Relaxed surfaces of LaAl3C3 (P63/mmc)

Miller indices refer to the conventional cell with roughly a = 3.5 Å, c = 17.7 Å. A slab's termination, or an adsorbate's site, needn't be the most stable one. Unless it was free, the lattice is the bulk crystal's, which may come from another functional.

A (0001) slab (12 Al, 12 C and 4 La atoms), relaxed in r2SCAN with the first 18 atoms held:
28
Lattice="3.4832 0 0 0 6.033 0 0 0 33.5918" pbc="T T F"
C 1.742 1.006 12.308
Al 0 2.011 12.308
C 0 4.022 12.308
Al 1.742 5.028 12.308
Al 1.742 1.006 14.302
Al 0 4.022 14.302
C 0 2.011 14.986
C 1.742 5.028 14.986
La 0 0 16.796
La 1.742 3.017 16.796
C 1.742 1.006 18.606
C 0 4.022 18.606
Al 0 2.011 19.29
Al 1.742 5.028 19.29
Al 1.742 1.006 21.284
C 0 2.011 21.284
Al 0 4.022 21.284
C 1.742 5.028 21.284
La 0 0.104 8.194
C 1.742 5.104 9.568
C 0 1.944 9.775
Al 0 3.907 10.232
Al 1.742 1.147 10.369
Al 0 1.869 23.223
Al 1.742 5.142 23.36
C 1.742 1.072 23.817
C 0 3.945 24.024
La 1.742 2.913 25.398

A (0001) slab (6 Al, 6 C and 2 La atoms), relaxed in r2SCAN with the first 7 atoms held:
14
Lattice="3.4832 0 0 -1.7416 3.0165 0 0 0 31.5978" pbc="T T F"
La 0 0 12.308
C 0 2.011 14.118
Al 1.742 1.006 14.802
C 1.742 1.006 16.796
Al 0 2.011 16.796
Al 1.742 1.006 18.79
C 0 2.011 19.474
Al 1.742 1.006 7.683
C 0 2.011 7.799
Al 0 2.011 9.796
C 1.742 1.006 10.582
La 0 0 21.239
C 1.742 1.006 23.346
Al 0 2.011 23.74

A (10-10) slab (24 Al, 24 C and 8 La atoms), relaxed in r2SCAN with the first 28 atoms held:
56
Lattice="3.4832 0 0 0 17.9518 0 0 0 28.7116" pbc="T T F"
C 1.742 1.81 11.842
Al 1.742 4.488 11.842
C 1.742 7.166 11.842
Al 1.742 11.47 11.842
C 1.742 13.464 11.842
Al 1.742 15.458 11.842
La 0 0 12.848
La 0 8.976 12.848
Al 1.742 2.494 13.853
C 1.742 4.488 13.853
Al 1.742 6.482 13.853
C 1.742 10.786 13.853
Al 1.742 13.464 13.853
C 1.742 16.141 13.853
C 0 1.81 14.859
Al 0 4.488 14.859
C 0 7.166 14.859
Al 0 11.47 14.859
C 0 13.464 14.859
Al 0 15.458 14.859
La 1.742 0 15.864
La 1.742 8.976 15.864
Al 0 2.494 16.87
C 0 4.488 16.87
Al 0 6.482 16.87
C 0 10.786 16.87
Al 0 13.464 16.87
C 0 16.141 16.87
C 1.742 4.488 8.089
Al 1.742 2.572 8.266
Al 1.742 6.404 8.266
C 0 1.713 8.892
C 0 7.263 8.892
Al 0 4.488 8.961
La 1.742 9.228 9.577
La 1.742 17.7 9.577
Al 0 2.45 10.902
C 0 4.488 10.932
Al 0 6.526 10.902
C 0 10.841 10.86
C 0 16.086 10.86
Al 0 13.464 10.993
Al 1.742 4.488 17.719
Al 1.742 11.426 17.81
C 1.742 13.464 17.78
Al 1.742 15.501 17.81
C 1.742 1.866 17.852
C 1.742 7.11 17.852
La 0 0.252 19.134
La 0 8.724 19.134
C 1.742 10.688 19.82
Al 1.742 13.464 19.751
C 1.742 16.239 19.82
Al 0 11.548 20.446
Al 0 15.38 20.446
C 0 13.464 20.623

A (10-11) slab (24 Al, 24 C and 8 La atoms), relaxed in r2SCAN with the first 21 atoms held:
56
Lattice="3.4832 0 0 1.7416 18.2035 0 0 0 27.7043" pbc="T T F"
C 1.742 0.952 11.673
Al 1.742 3.593 12.117
C 3.483 9.971 12.169
La 1.742 17.204 12.365
C 1.742 6.233 12.561
Al 3.483 12.611 12.613
C 3.483 15.252 13.056
Al 1.742 10.478 13.274
C 1.742 12.445 13.604
Al 1.742 1.293 13.77
La 3.483 7.852 13.852
Al 1.742 14.411 13.935
C 1.742 3.26 14.1
Al 1.742 5.226 14.43
C 3.483 0.452 14.648
Al 3.483 3.093 15.092
C 1.742 9.471 15.144
La 3.483 16.704 15.34
C 3.483 5.734 15.535
Al 1.742 12.111 15.587
C 1.742 14.752 16.031
Al 1.742 2.251 8.257
C 1.742 4.142 8.374
C 3.483 1.356 8.768
Al 1.742 5.981 8.811
La 3.483 17.482 9.092
Al 3.483 4.036 9.257
C 1.742 10.831 9.548
C 3.483 6.647 9.612
Al 1.742 12.793 9.848
C 1.742 15.935 10.171
Al 3.483 11.008 10.38
La 1.742 8.492 10.503
C 3.483 13.051 10.683
Al 3.483 1.726 10.844
Al 3.483 14.995 10.957
C 3.483 3.726 11.227
Al 3.483 5.729 11.505
Al 3.483 10.052 16.053
C 3.483 11.949 16.528
Al 3.483 0.711 16.627
La 1.742 7.328 16.849
Al 3.483 13.958 16.856
C 3.483 2.733 17.14
Al 3.483 4.714 17.401
C 1.742 0.088 17.586
Al 1.742 2.12 17.82
Al 3.483 11.589 18.478
La 1.742 16.289 18.509
C 1.742 5.392 18.576
C 3.483 8.659 18.556
C 3.483 14.303 18.981
Al 1.742 9.535 19.147
C 1.742 11.45 19.347
Al 1.742 13.37 19.469
La 3.483 6.389 19.922

A (20-21) slab (42 Al, 42 C and 14 La atoms), relaxed in r2SCAN with the first 43 atoms held:
98
Lattice="3.4832 0 0 1.7416 36.0301 0 0 0 28.2481" pbc="T T F"
La 1.742 26.581 11.87
Al 1.742 4.051 11.995
C 3.483 15.748 11.969
C 1.742 6.719 12.219
Al 3.483 20.037 12.329
C 3.483 22.024 12.496
Al 1.742 11.009 12.579
La 1.742 35.525 12.621
C 1.742 12.996 12.746
Al 3.483 24.011 12.663
Al 1.742 14.983 12.913
C 3.483 28.3 13.023
Al 3.483 30.969 13.247
C 1.742 19.272 13.274
La 3.483 8.439 13.373
Al 1.742 21.94 13.498
C 3.483 33.637 13.471
C 1.742 24.608 13.722
Al 1.742 1.896 13.832
C 1.742 3.883 13.999
La 3.483 17.384 14.124
Al 1.742 28.897 14.082
Al 1.742 5.87 14.166
C 1.742 30.884 14.249
Al 1.742 32.871 14.416
C 1.742 10.159 14.526
C 3.483 1.131 14.777
Al 1.742 12.827 14.75
La 3.483 26.328 14.876
Al 3.483 3.799 15.001
C 1.742 15.496 14.974
C 3.483 6.467 15.225
Al 1.742 19.785 15.335
C 1.742 21.772 15.502
Al 3.483 10.756 15.585
La 3.483 35.272 15.627
Al 1.742 23.759 15.669
C 3.483 12.743 15.752
Al 3.483 14.73 15.919
C 1.742 28.048 16.029
C 3.483 19.019 16.28
Al 1.742 30.716 16.253
La 1.742 8.187 16.378
Al 1.742 2.478 8.171
C 1.742 4.396 8.221
Al 1.742 6.278 8.576
C 3.483 1.58 8.731
La 3.483 27.191 8.755
Al 3.483 4.287 9.094
C 3.483 7.085 9.28
La 3.483 35.697 9.402
C 1.742 22.241 9.642
Al 1.742 20.295 9.666
Al 1.742 24.132 9.865
C 1.742 28.342 9.955
La 1.742 8.908 10.163
C 3.483 19.543 10.275
Al 1.742 31.715 10.447
Al 3.483 22.041 10.502
C 3.483 25.056 10.462
C 1.742 33.751 10.518
Al 3.483 2.087 10.827
La 1.742 17.331 10.875
C 3.483 4.104 11.064
Al 3.483 29.147 11.078
Al 3.483 6.153 11.232
C 3.483 31.145 11.168
C 3.483 10.61 11.536
Al 3.483 33.214 11.518
C 1.742 1.269 11.637
Al 3.483 12.751 11.895
Al 3.483 21.394 16.333
C 1.742 33.416 16.466
C 3.483 24.437 16.632
Al 3.483 1.567 16.884
C 3.483 3.554 16.981
Al 3.483 28.607 17.031
Al 3.483 5.705 17.107
C 3.483 30.636 17.147
La 1.742 17.244 17.412
Al 3.483 32.667 17.353
C 3.483 10.047 17.505
C 1.742 0.634 17.732
Al 1.742 3.97 17.738
Al 3.483 12.422 17.718
C 1.742 5.955 17.847
C 3.483 15.381 17.96
La 1.742 25.804 18.11
Al 1.742 10.621 18.316
Al 1.742 14.412 18.515
C 1.742 12.522 18.601
C 3.483 27.657 18.922
La 1.742 35.203 18.878
Al 3.483 30.563 19.137
C 3.483 33.064 19.422
Al 1.742 28.496 19.612
C 1.742 30.358 19.997
Al 1.742 32.276 20.036
